Relaxed surfaces of Ac2Be2O5 (C2/c)

Miller indices refer to the conventional cell with roughly a = 7.7 Å, b = 7.5 Å, c = 7.7 Å, beta = 87.3°. A slab's termination, or an adsorbate's site, needn't be the most stable one. Unless it was free, the lattice is the bulk crystal's, which may come from another functional.

A (11-1) slab (24 Ac, 24 Be and 60 O atoms), relaxed in r2SCAN with the first 46 atoms held:
108
Lattice="9.5245 0 0 0.422 10.7359 0 0 0 28.825" pbc="T T F"
Ac 1.353 3.735 12.121
Ac 1.564 9.103 12.121
O 5.71 4.026 12.218
O 5.921 9.394 12.218
O 0.891 1.254 12.288
O 3.406 5.324 12.253
O 1.102 6.622 12.288
O 3.617 10.692 12.253
Ac 5.248 1.545 12.386
Ac 5.459 6.913 12.386
O 7.743 1.291 12.9
O 7.954 6.659 12.9
Be 4.355 4.334 13.178
Be 4.566 9.702 13.178
Be 9.225 1.264 13.486
Be 9.436 6.632 13.486
O 3.619 3.009 13.67
O 3.83 8.377 13.67
Ac 7.513 4.075 13.991
Ac 7.724 9.443 13.991
O 0.136 2.618 14.413
O 0.241 5.302 14.413
O 5.003 5.302 14.413
O 0.347 7.986 14.413
O 0.452 10.67 14.413
O 5.214 10.67 14.413
Ac 2.283 1.161 14.834
Ac 2.494 6.529 14.834
O 6.177 2.227 15.155
O 6.388 7.595 15.155
Be 0.571 3.972 15.339
Be 0.782 9.34 15.339
Be 5.441 0.902 15.647
Be 5.652 6.27 15.647
O 2.053 3.945 15.925
O 2.264 9.313 15.925
Ac 4.548 3.691 16.439
Ac 4.759 9.059 16.439
O 8.905 3.982 16.537
O 9.116 9.35 16.537
O 4.086 1.21 16.607
O 6.601 5.28 16.572
O 4.297 6.578 16.607
O 6.812 10.648 16.572
Ac 8.443 1.501 16.704
Ac 8.654 6.869 16.704
O 2.402 3.923 7.873
O 2.652 9.421 7.931
Ac 2.211 1.466 8.067
Ac 2.149 6.71 8.053
O 9.671 5.425 8.254
Be 0.85 4.059 8.411
O 4.477 1.23 8.557
O 4.628 6.674 8.63
O 0.341 2.658 8.941
Be 1.642 9.457 9.083
Be 5.714 1.296 9.409
Be 5.94 6.639 9.394
O 0.82 8.253 9.461
Ac 4.564 9.3 9.548
Ac 4.171 4.146 9.626
O 6.607 7.938 10.044
O 6.283 0.001 10.069
O 6.297 2.581 10.099
O 6.444 5.351 10.09
O 1.939 10.69 10.059
O 2.031 5.406 10.165
Ac 8.831 6.477 10.373
Ac 8.531 1.273 10.519
O 2.911 2.259 10.768
Be 6.837 3.993 10.929
O 3.297 7.721 10.937
Be 7.119 9.394 10.968
Be 2.229 0.933 11.337
Be 2.503 6.35 11.357
O 8.369 3.887 11.47
O 8.579 9.423 11.553
O 1.639 6.549 17.272
O 1.427 1.349 17.355
Be 7.567 4.303 17.488
Be 7.715 9.622 17.468
Be 2.959 1.243 17.896
Be 3.099 6.578 17.857
O 6.921 8.251 17.888
O 6.885 2.977 18.057
Ac 1.265 3.963 18.306
Ac 1.387 9.495 18.452
O 3.499 2.655 18.726
O 3.774 10.621 18.735
O 8.187 10.566 18.66
O 3.513 5.235 18.756
O 8.279 5.282 18.766
O 3.611 8.034 18.781
Ac 5.625 1.09 19.199
Ac 5.654 6.672 19.277
Be 4.082 3.94 19.416
O 9.398 7.719 19.364
Be 4.277 9.333 19.431
Be 8.576 6.515 19.742
O 9.455 2.578 19.884
O 5.59 9.298 20.195
O 5.319 4.006 20.268
Be 8.946 1.177 20.414
O 0.547 10.547 20.571
Ac 7.585 3.77 20.758
Ac 8.069 9.262 20.772
O 7.566 6.551 20.894
O 7.394 1.313 20.952

A (11-1) slab (12 Ac, 12 Be and 30 O atoms), relaxed in r2SCAN with the first 20 atoms held:
54
Lattice="5.3721 0 0 -0.3741 9.5172 0 0 0 28.4343" pbc="T T F"
O 2.142 6.692 11.897
Ac 1.298 1.024 12.218
O -0.017 3.227 12.64
O 2.669 3.227 12.64
O -0.204 7.986 12.64
Ac 4.041 5.43 13.061
O 2.823 9.279 13.382
Be 1.299 3.609 13.566
Be 4.176 8.596 13.874
O 1.268 5.09 14.153
Ac 1.424 7.594 14.667
O 0.129 0.066 14.799
O 1.336 2.419 14.764
O 3.921 7.229 14.834
Ac 3.833 2.055 14.932
O 3.989 4.558 15.446
Be 1.081 1.053 15.724
Be 3.958 6.039 16.032
O 2.434 0.369 16.216
Ac 1.216 4.219 16.537
Ac 0.967 7.29 8.149
O 0.024 5.014 8.364
O 2.382 9.487 8.448
O -0.278 9.397 8.466
Ac 4.215 1.912 8.724
O 2.904 6.185 9.06
Be 1.432 0.415 9.177
Be 4.273 5.39 9.45
O 1.347 1.969 9.681
O 3.987 4.002 10.417
Ac 1.461 4.425 10.378
O -0.149 6.426 10.495
O 1.074 8.751 10.531
Ac 3.55 8.366 10.576
O 4.102 1.382 11.079
Be 0.796 7.404 11.451
Be 4.038 2.873 11.654
O -0.095 6.424 16.939
O 0.078 1.598 16.977
O 2.63 6.384 17.034
Ac 3.984 8.597 17.309
O 3.097 2.802 17.591
Be 4.506 2.36 18.047
Be 1.102 6.856 18.049
O 1.02 8.394 18.376
O 0.016 3.322 18.89
Ac 1.759 1.273 19.01
O 1.152 5.601 19.112
Ac 3.672 5.272 19.3
O 4.298 0.714 19.407
Be 1.1 4.149 19.632
O 3.807 7.556 19.975
Be 3.972 8.949 20.106
O 2.273 3.493 20.268

A (100) slab (12 Ac, 12 Be and 30 O atoms), relaxed in r2SCAN with the first 22 atoms held:
54
Lattice="7.5394 0 0 0 7.6625 0 0 0 26.825" pbc="T T F"
O 1.212 3.811 11.281
O 6.327 7.642 11.281
Be 2.154 0.358 11.722
Be 5.386 4.189 11.722
O 3.77 0.615 11.964
O 5.594 2.531 11.964
O 3.77 4.446 11.964
O 1.946 6.362 11.964
Be 5.386 0.872 12.206
Be 2.154 4.704 12.206
O 1.212 1.251 12.647
O 6.327 5.082 12.647
Ac 7.287 3.021 13.777
Ac 0.252 6.853 13.777
O 5.655 0.718 13.875
O 1.885 4.549 13.875
Ac 3.517 2.245 13.973
Ac 4.022 6.077 13.973
O 2.557 0.184 15.103
O 4.982 4.016 15.103
Be 5.924 0.563 15.544
Be 1.616 4.395 15.544
Be 6.109 0.058 8.179
O 1.817 2.377 8.211
Be 1.43 3.889 8.179
O 5.723 6.209 8.211
O 0.083 0.313 8.292
O 7.456 4.144 8.292
Be 1.44 0.934 8.505
Be 6.1 4.765 8.505
O 5.099 1.052 8.869
O 2.44 4.883 8.869
O 1.987 0.5 9.981
Ac 3.46 2.738 9.974
O 5.553 4.331 9.981
Ac 4.08 6.57 9.974
Ac 7.179 2.145 10.107
Ac 0.36 5.976 10.107
O 7.522 0.89 15.762
O 1.86 2.751 15.821
O 0.018 4.721 15.762
O 5.679 6.582 15.821
Be 1.63 1.034 16.074
Be 5.91 4.865 16.074
O 4.953 1.465 16.488
O 2.586 5.296 16.488
Ac 3.402 3.345 17.613
Ac 4.137 7.176 17.613
O 1.896 0.796 17.695
O 5.644 4.628 17.695
Ac 7.215 2.241 17.878
Ac 0.324 6.072 17.878
O 6.285 0.135 18.701
O 1.255 3.966 18.701

A (001) slab (16 Ac, 16 Be and 40 O atoms), relaxed in r2SCAN:
72
Lattice="7.5394 0 0 0 7.6547 0 0 0 31.103" pbc="T T F"
O 1.622 7.559 8.044
Ac 7.266 1.558 8.423
Ac 3.238 5.873 8.42
O 5.201 0.365 9.066
O 1.45 4.367 9.139
Be 1.621 0.128 9.642
O 1.795 1.737 9.932
O 3.866 3.638 9.852
Be 5.363 3.965 9.9
O 5.643 5.481 9.869
Be 2.24 3.327 10.002
Be 5.96 7.086 10.082
O 0.038 7.544 10.125
O 6.416 2.899 10.233
O 2.641 6.813 10.431
Ac 4.006 1.427 11.18
Ac 0.318 5.284 11.193
O 2.006 3.534 11.736
O 5.64 7.315 11.738
Ac 0.274 1.682 12.168
Ac 4.039 5.483 12.221
O 6.272 4.097 12.948
O 2.528 0.326 13.018
Be 2.144 3.69 13.409
Be 5.896 7.511 13.394
O 5.592 1.502 13.614
O 1.842 5.353 13.621
O 3.741 3.466 13.742
O 7.515 7.287 13.671
Be 5.357 3.14 13.868
Be 1.596 6.998 13.876
O 1.188 2.728 14.246
O 4.99 6.512 14.261
Ac 3.492 1.336 15.142
Ac 7.268 5.148 15.104
O 5.615 3.309 15.547
O 1.845 7.147 15.556
Ac 7.261 1.465 15.961
Ac 3.498 5.308 15.999
O 1.22 3.943 16.841
O 4.957 0.073 16.857
Be 5.366 3.458 17.227
Be 1.588 7.316 17.235
O 3.745 3.169 17.432
O 7.511 6.989 17.361
O 1.822 1.299 17.489
O 5.611 5.103 17.482
Be 2.126 2.944 17.709
Be 5.914 6.766 17.694
O 6.298 2.475 18.084
O 2.502 6.359 18.155
Ac 4.044 1.119 18.935
Ac 0.269 4.973 18.882
O 1.87 3.141 19.365
O 5.776 6.922 19.367
Ac 0.236 1.374 19.923
Ac 4.088 5.171 19.91
O 6.411 3.643 20.672
O 2.646 7.557 20.87
O 3.808 2.911 20.978
Be 2.191 3.37 21.021
Be 6.01 7.129 21.101
O 5.564 1.064 21.171
O 1.873 4.975 21.234
Be 1.593 6.49 21.203
O 0.096 6.818 21.25
Be 5.391 2.673 21.461
O 1.432 2.436 22.037
O 5.22 6.088 21.964
Ac 3.496 1.243 22.68
Ac 7.008 4.583 22.683
O 5.391 2.896 23.059

A (11-2) slab (16 Ac, 16 Be and 40 O atoms), relaxed in r2SCAN with the first 30 atoms held:
72
Lattice="5.3721 0 0 -0.4556 13.425 0 0 0 27.7588" pbc="T T F"
Be 4.121 1.455 11.738
O 1.044 11.045 11.702
O 3.697 13.289 11.659
Be 4.257 7.595 11.934
Ac 3.541 10.753 11.978
Ac 4.122 4.336 12.183
O 0.065 2.115 12.492
O 2.751 2.115 12.492
O -0.163 8.827 12.492
Ac 0.924 13.319 12.802
Ac 1.505 6.902 13.007
Be 0.789 10.06 13.05
Be 1.381 2.774 13.246
O 1.349 4.366 13.325
O 4.002 6.61 13.282
O 2.142 9.57 13.736
O -0.204 11.034 14.023
O 2.823 12.498 14.31
O 4.071 4.278 14.721
O 1.418 2.033 14.764
Be 4.039 5.869 14.8
Ac 3.915 1.742 15.039
Be 4.176 12.009 14.995
Ac 4.041 8.75 15.244
O -0.017 6.528 15.554
O 2.669 6.528 15.554
O -0.245 13.241 15.554
Ac 1.298 4.307 15.863
Be 1.163 1.048 16.112
Ac 1.424 11.315 16.068
O 0.002 1.966 8.211
O 3.164 3.734 8.317
Ac 3.619 6.051 8.729
O 1.167 6.553 8.717
O 3.723 8.731 8.7
Be 4.428 3.062 8.909
Be 3.76 10.206 9.015
Ac 4.034 13.39 9.153
O -0.299 10.982 9.432
O 2.485 11.024 9.494
Ac 1.107 8.732 9.611
Ac 1.647 2.656 9.789
O -0.106 4.387 9.799
Be 0.886 5.673 10.054
Be 1.074 11.682 10.09
O 0.963 13.294 10.161
O 4.036 2.116 10.298
O 2.288 5.268 10.787
O -0.1 6.691 11.028
O 2.85 8.184 11.421
Be 1.274 7.174 16.292
O 1.258 8.765 16.525
O 3.935 10.952 16.481
O 2.531 0.52 16.83
O 0.217 1.99 17.133
O 3.215 3.512 17.426
O 1.227 6.518 17.925
Ac 3.851 5.951 17.976
Be 4.583 2.931 18.1
Be 3.965 10.311 18.071
O 3.915 8.667 18.22
Ac 4.014 13.258 18.284
O 0.197 4.232 18.5
O 0.005 10.945 18.694
O 2.563 11.017 18.741
Be 1.244 5.273 18.913
Ac 1.302 8.829 18.851
Be 1.252 11.829 19.13
Ac 1.893 2.337 19.235
O 4.271 1.96 19.358
O 1.122 13.284 19.444
O 2.448 5.084 19.742

A (111) slab (12 Ac, 12 Be and 30 O atoms), relaxed in r2SCAN with the first 18 atoms held:
54
Lattice="5.3721 0 0 -0.211 9.1862 0 0 0 28.4845" pbc="T T F"
O 4.917 0.269 12.404
Ac 0.713 3.022 12.427
O 3.486 4.164 12.374
O 0.764 5.56 12.434
Ac 3.537 6.702 12.382
O 1.638 8.226 13.172
Be 0.285 8.922 13.647
Be 3.454 4.116 13.967
Ac 3.248 0.822 14.319
O 0.751 1.103 14.605
O 2.084 3.376 14.641
O 4.77 3.376 14.641
O 4.665 7.969 14.641
O 3.417 5.648 14.677
Ac 0.92 5.93 14.963
Be 0.714 2.635 15.316
Be 3.672 7.016 15.635
O 2.319 7.711 16.11
O 3.489 6.893 7.903
Ac 3.934 0.691 7.961
O 4.873 2.958 7.996
Ac 0.559 6.335 7.954
O 0.553 8.591 8.076
O 2.04 2.001 8.892
Be 0.619 2.715 9.119
Be 3.439 7.101 9.47
Ac 3.388 3.812 9.868
O 0.831 4.127 10.069
O 3.488 8.687 10.107
O 2.081 6.445 10.16
O 4.811 6.377 10.158
O 4.967 1.775 10.271
Ac 1.024 8.974 10.54
Be 0.793 5.623 10.822
Be 3.976 0.831 11.193
O 2.64 1.499 11.749
Ac 3.484 3.668 16.823
Ac 0.608 0.02 16.864
O 3.395 1.179 16.942
O 0.688 2.596 16.918
O 4.627 6.529 16.885
O 1.585 5.248 17.569
Be 0.237 5.961 18.116
Be 3.359 1.067 18.649
Ac 2.951 6.959 18.907
O 4.631 4.9 18.954
O 0.518 7.281 19.069
O 4.594 0.179 19.174
O 1.852 0.462 19.161
O 3.466 2.663 19.227
Ac 0.914 3.033 19.356
Be 0.382 8.761 19.481
Be 3.523 4.144 19.738
O 2.33 4.808 20.299

A (101) slab (16 Ac, 16 Be and 40 O atoms), relaxed in r2SCAN with the first 28 atoms held:
72
Lattice="7.5394 0 0 0 10.5367 0 0 0 26.9173" pbc="T T F"
Be 2.154 2.642 11.716
Be 1.616 7.91 11.716
Ac 7.287 4.939 11.855
Ac 4.022 10.207 11.855
O 3.77 2.643 12.069
O 0 7.911 12.069
Ac 0.252 0.347 12.283
Ac 3.517 5.615 12.283
Be 5.386 2.644 12.422
Be 5.924 7.912 12.422
O 1.212 2.585 13
O 2.557 7.853 13
O 5.655 1.327 13.459
O 5.594 3.961 13.459
O 5.655 6.595 13.459
O 5.715 9.23 13.459
O 2.557 0.069 13.917
O 1.212 5.337 13.917
Be 5.924 0.01 14.495
Be 5.386 5.279 14.495
Ac 3.517 2.307 14.634
Ac 0.252 7.576 14.634
O 0 0.011 14.848
O 3.77 5.28 14.848
Ac 7.287 2.984 15.062
Ac 4.022 8.252 15.062
Be 1.616 0.012 15.202
Be 2.154 5.281 15.202
O 5.893 3.511 8.233
O 5.416 8.78 8.233
O 2.668 5.064 8.508
O 1.102 10.332 8.508
Ac 7.469 1.882 9.05
Be 6.203 4.759 9.067
Ac 3.84 7.15 9.05
Be 5.106 10.028 9.067
O 3.76 0.146 9.336
O 0.01 5.414 9.336
Ac 3.817 3.096 9.373
Ac 7.492 8.364 9.373
Be 1.586 5.247 9.627
Be 2.184 10.515 9.627
O 5.054 5.204 10.087
O 6.255 10.472 10.087
O 1.845 1.423 10.59
O 1.925 6.691 10.59
O 1.886 4.054 10.815
O 1.883 9.322 10.815
O 6.356 2.643 11.147
O 4.954 7.911 11.147
O 6.35 5.241 15.77
O 4.96 10.509 15.77
O 1.913 3.904 16.105
O 1.857 9.173 16.105
O 1.813 1.277 16.311
O 1.956 6.545 16.311
O 5.113 2.657 16.747
O 6.196 7.925 16.747
Be 1.595 2.698 17.296
Be 2.174 7.967 17.296
Ac 3.931 4.659 17.456
Ac 7.378 9.928 17.456
O 0.029 2.936 17.643
O 3.74 8.204 17.643
Be 6.219 2.246 17.814
Be 5.09 7.514 17.814
Ac 3.725 0.531 17.854
Ac 0.044 5.799 17.854
O 2.742 2.735 18.365
O 1.028 8.003 18.365
O 5.922 0.963 18.604
O 5.387 6.232 18.604
